Relaxed crystal structures

HfTcO4 (P2/c), relaxed in r2SCAN:
{"group": "P2/c", "cell": {"a": 4.707, "b": 5.695, "c": 5.224, "beta": 91.91}, "sites": [["Hf", "2e", 0, 0.1675, 0.25], ["Tc", "2f", 0.5, 0.6517, 0.25], ["O", "4g", 0.2319, 0.1143, 0.5888], ["O", "4g", 0.2758, 0.3909, 0.0701]]}

GaOsO4 (Cmmm), relaxed in r2SCAN:
{"group": "Cmmm", "cell": {"a": 6.299, "b": 6.367, "c": 3.103}, "sites": [["Os", "2a", 0, 0, 0], ["Ga", "2c", 0.5, 0, 0.5], ["O", "4g", 0.2994, 0, 0], ["O", "4j", 0, 0.1943, 0.5]]}

YOsO4 (P2/c), relaxed in r2SCAN:
{"group": "P2/c", "cell": {"a": 4.998, "b": 5.54, "c": 5.385, "beta": 97.23}, "sites": [["Y", "2e", 0, 0.2068, 0.25], ["Os", "2f", 0.5, 0.6606, 0.25], ["O", "4g", 0.2473, 0.1086, 0.6093], ["O", "4g", 0.2846, 0.4116, 0.0269]]}

CaIrO4 (P2/c), relaxed in HSE06:
{"group": "P2/c", "cell": {"a": 5.075, "b": 5.801, "c": 5.268, "beta": 93.95}, "sites": [["Ca", "2e", 0, 0.1919, 0.25], ["Ir", "2f", 0.5, 0.6489, 0.25], ["O", "4g", 0.264, 0.1382, 0.6208], ["O", "4g", 0.2999, 0.4038, 0.0479]]}

BaIrO4 (Pm), relaxed in r2SCAN:
{"group": "Pm", "cell": {"a": 8.955, "b": 3.792, "c": 8.959, "beta": 119.96}, "sites": [["Ba", "1a", 0, 0, 0], ["Ba", "1a", 0.1623, 0, 0.5963], ["Ba", "1a", 0.5695, 0, 0.1689], ["Ir", "1b", 0.3353, 0.5, 0.3437], ["Ir", "1b", 0.5708, 0.5, 0.8294], ["Ir", "1b", 0.8202, 0.5, 0.5939], ["O", "1a", 0.3409, 0, 0.3487], ["O", "1a", 0.5658, 0, 0.8208], ["O", "1a", 0.8192, 0, 0.5971], ["O", "1b", 0.047, 0.5, 0.7738], ["O", "1b", 0.1033, 0.5, 0.2755], ["O", "1b", 0.2899, 0.5, 0.1169], ["O", "1b", 0.3787, 0.5, 0.5832], ["O", "1b", 0.3913, 0.5, 0.8764], ["O", "1b", 0.58, 0.5, 0.4053], ["O", "1b", 0.7363, 0.5, 0.0613], ["O", "1b", 0.7595, 0.5, 0.7781], ["O", "1b", 0.8843, 0.5, 0.4267]]}

SrIrO4 (P-1), relaxed in r2SCAN:
{"group": "P-1", "cell": {"a": 5.368, "b": 5.866, "c": 5.397, "alpha": 88.59, "beta": 95.01, "gamma": 88.65}, "sites": [["Sr", "2i", -0.0034, 0.2056, 0.2376], ["Ir", "2i", 0.5086, 0.6463, 0.2484], ["O", "2i", 0.2479, 0.1586, 0.6351], ["O", "2i", 0.707, 0.1236, 0.8764], ["O", "2i", 0.2995, 0.4268, 0.0355], ["O", "2i", 0.6817, 0.3908, 0.4615]]}

YRuO4 (P2/c), relaxed in r2SCAN:
{"group": "P2/c", "cell": {"a": 5.014, "b": 5.443, "c": 5.348, "beta": 98.52}, "sites": [["Y", "2e", 0, 0.2224, 0.25], ["Ru", "2f", 0.5, 0.6649, 0.25], ["O", "4g", 0.2503, 0.1024, 0.6093], ["O", "4g", 0.2775, 0.4178, 0.0155]]}

TaMoO4 (P-1), relaxed in r2SCAN:
{"group": "P-1", "cell": {"a": 4.713, "b": 5.784, "c": 5.074, "alpha": 93.8, "beta": 88.29, "gamma": 91.63}, "sites": [["Mo", "2i", -0.0042, 0.1265, 0.215], ["Ta", "2i", 0.5106, 0.6596, 0.2625], ["O", "2i", 0.2253, 0.1246, 0.571], ["O", "2i", 0.7344, 0.134, 0.8957], ["O", "2i", 0.2697, 0.3894, 0.0739], ["O", "2i", 0.7159, 0.3815, 0.4074]]}

SrIrO4 (Pbcm), relaxed in r2SCAN:
{"group": "Pbcm", "cell": {"a": 5.573, "b": 7.346, "c": 7.357}, "sites": [["Sr", "4d", 0.4783, 0.1868, 0.25], ["Ir", "4a", 0, 0, 0], ["O", "4c", 0.1392, 0.25, 0], ["O", "4d", 0.1157, 0.5266, 0.25], ["O", "8e", 0.3032, 0.5806, 0.5684]]}

SrIrO4 (Pbcn), relaxed in r2SCAN:
{"group": "Pbcn", "cell": {"a": 5.527, "b": 12.762, "c": 5.13}, "sites": [["Sr", "4c", 0, 0.3384, 0.25], ["Ir", "4c", 0, 0.0686, 0.25], ["O", "8d", 0.8147, 0.9552, 0.0655], ["O", "8d", 0.7868, 0.1689, 0.1299]]}

SrIrO4 (P21/c), relaxed in r2SCAN:
{"group": "P2_1/n", "cell": {"a": 12.646, "b": 5.079, "c": 5.513, "beta": 95.06}, "sites": [["Sr", "4e", 0.3412, 0.1898, -0.0136], ["Ir", "4e", 0.0693, 0.2485, -0.016], ["O", "4e", 0.9398, 0.0691, 0.8277], ["O", "4e", 0.9729, 0.4364, 0.2018], ["O", "4e", 0.1554, 0.1341, 0.7491], ["O", "4e", 0.1838, 0.3788, 0.1748]]}

CaIrO4 (Pbcn), relaxed in r2SCAN:
{"group": "Pbcn", "cell": {"a": 5.159, "b": 12.321, "c": 5.102}, "sites": [["Ca", "4c", 0, 0.3355, 0.25], ["Ir", "4c", 0, 0.071, 0.25], ["O", "8d", 0.8005, 0.9533, 0.0665], ["O", "8d", 0.7788, 0.1752, 0.1181]]}

CaIrO4 (C2/c), relaxed in r2SCAN:
{"group": "C2/c", "cell": {"a": 11.295, "b": 4.973, "c": 5.29, "beta": 107.65}, "sites": [["Ca", "4e", 0, 0.2181, 0.25], ["Ir", "4c", 0.25, 0.25, 0], ["O", "8f", 0.1744, 0.0449, 0.6629], ["O", "8f", 0.1008, 0.4113, 0.9512]]}
